Relaxed structures from a DFT study of these cases:
- the B step (close-packed, with a triangular microfacet) on the (111) surface of NiSi2; fluorite structure, unreconstructed, terrace ending in a whole Si-Ni-Si layer, one layer high, from the vicinal (110) surface with terraces 4.4 Å wide
- the (110) surface of NiSi2; fluorite structure, unreconstructed, terrace ending in a whole Si-Ni-Si layer, vicinal to (111)

They can include metastable forms, forms that only their symmetry keeps from distorting, and reference structures, such as a clean host or a free molecule. Many lattices were held, and may come from another functional.

A slab (8 Ni and 16 Si atoms), relaxed in PBEsol:
24
Lattice="3.8125 0 0 0 5.3917 0 0 0 25.3" pbc="T T F"
Ni 0.953 1.348 6.015
Si 2.859 2.772 5.968
Si 2.859 5.316 5.968
Si 0.953 2.7 7.814
Si 0.953 5.388 7.814
Ni 2.859 4.044 7.994
Ni 0.953 1.348 9.748
Si 2.859 0.007 9.807
Si 2.859 2.689 9.807
Si 0.953 0.006 11.666
Si 0.953 2.69 11.666
Ni 2.859 4.044 11.741
Ni 0.953 1.348 13.559
Si 2.859 2.702 13.634
Si 2.859 5.386 13.634
Si 0.953 2.703 15.493
Si 0.953 5.385 15.493
Ni 2.859 4.044 15.552
Ni 0.953 1.348 17.306
Si 2.859 0.004 17.486
Si 2.859 2.692 17.486
Si 0.953 0.076 19.332
Si 0.953 2.62 19.332
Ni 2.859 4.044 19.285

A slab (6 Ni and 12 Si atoms), relaxed in PBEsol:
18
Lattice="3.8125 0 0 0 5.3917 0 0 0 21.5" pbc="T T F"
Si 0.953 0.077 5.994
Si 0.953 2.619 5.994
Ni 2.859 4.044 6.036
Si 2.859 0.005 7.837
Si 2.859 2.691 7.837
Ni 0.953 1.348 8.027
Si 0.953 2.706 9.835
Ni 2.859 4.044 9.752
Si 0.953 5.381 9.835
Si 2.859 0.01 11.665
Ni 0.953 1.348 11.748
Si 2.859 2.685 11.665
Ni 2.859 4.044 13.473
Si 0.953 2.701 13.663
Si 0.953 5.387 13.663
Ni 0.953 1.348 15.464
Si 2.859 2.773 15.506
Si 2.859 5.315 15.506

A slab (7 Ni and 16 Si atoms), relaxed in PBEsol:
23
Lattice="3.8125 0 0 0 5.3917 0 0 0 27.3" pbc="T T F"
Si 1.906 0.634 6.381
Si 0 1.267 7.835
Si 0 4.119 7.815
Ni 1.906 2.618 7.933
Si 1.906 1.358 9.838
Si 1.906 4.019 9.758
Ni 0 5.389 9.861
Si 0 1.342 11.736
Si 0 4.048 11.722
Ni 1.906 2.702 11.757
Ni 0 0 13.65
Si 1.906 4.048 13.648
Si 1.906 1.344 13.652
Ni 1.906 2.69 15.543
Si 0 1.344 15.578
Si 0 4.05 15.564
Ni 0 0.003 17.439
Si 1.906 1.373 17.542
Si 1.906 4.034 17.462
Ni 1.906 2.774 19.367
Si 0 1.272 19.485
Si 0 4.125 19.465
Si 1.906 4.757 20.919

A slab (5 Ni and 12 Si atoms), relaxed in PBEsol:
17
Lattice="3.8125 0 0 0 5.3917 0 0 0 23.4" pbc="T T F"
Si 0 3.364 6.33
Si 1.906 1.399 7.803
Si 1.906 3.948 7.802
Ni 0 5.308 7.903
Si 0 1.323 9.733
Ni 1.906 2.684 9.823
Si 0 4.038 9.815
Ni 0 0 11.7
Si 1.906 1.351 11.699
Si 1.906 4.041 11.701
Si 0 1.354 13.585
Ni 1.906 2.708 13.577
Si 0 4.069 13.667
Ni 0 0.083 15.497
Si 1.906 1.444 15.598
Si 1.906 3.993 15.597
Si 0 2.027 17.07

A slab (8 Ni and 14 Si atoms), relaxed in PBEsol:
22
Lattice="3.8125 0 0 0 5.3917 0 0 0 25.3" pbc="T T F"
Ni 0.953 1.344 6.127
Si 2.859 2.503 6.121
Si 0.953 5.321 7.843
Si 0.953 2.672 7.894
Ni 2.859 3.959 7.93
Si 2.859 5.357 9.725
Ni 0.953 1.312 9.834
Si 2.859 2.664 9.801
Si 0.953 2.685 11.687
Ni 2.859 4.035 11.695
Si 0.953 5.379 11.707
Si 2.859 0.012 13.593
Ni 0.953 1.356 13.605
Si 2.859 2.706 13.613
Si 0.953 2.727 15.499
Ni 2.859 4.08 15.466
Si 0.953 0.035 15.575
Ni 0.953 1.433 17.37
Si 2.859 2.72 17.406
Si 2.859 0.07 17.457
Si 0.953 2.889 19.179
Ni 2.859 4.048 19.173

A slab (6 Ni and 10 Si atoms), relaxed in PBEsol:
16
Lattice="3.8125 0 0 0 5.3917 0 0 0 21.5" pbc="T T F"
Si 0.953 5.143 6.14
Ni 2.859 3.987 6.15
Ni 0.953 1.255 7.919
Si 2.859 2.615 7.895
Si 2.859 5.361 7.893
Si 0.953 2.673 9.73
Ni 2.859 4.019 9.835
Si 0.953 5.367 9.82
Si 2.859 0.025 11.68
Ni 0.953 1.372 11.665
Si 2.859 2.718 11.77
Si 0.953 0.031 13.607
Si 0.953 2.777 13.605
Ni 2.859 4.137 13.581
Ni 0.953 1.405 15.35
Si 2.859 0.248 15.36
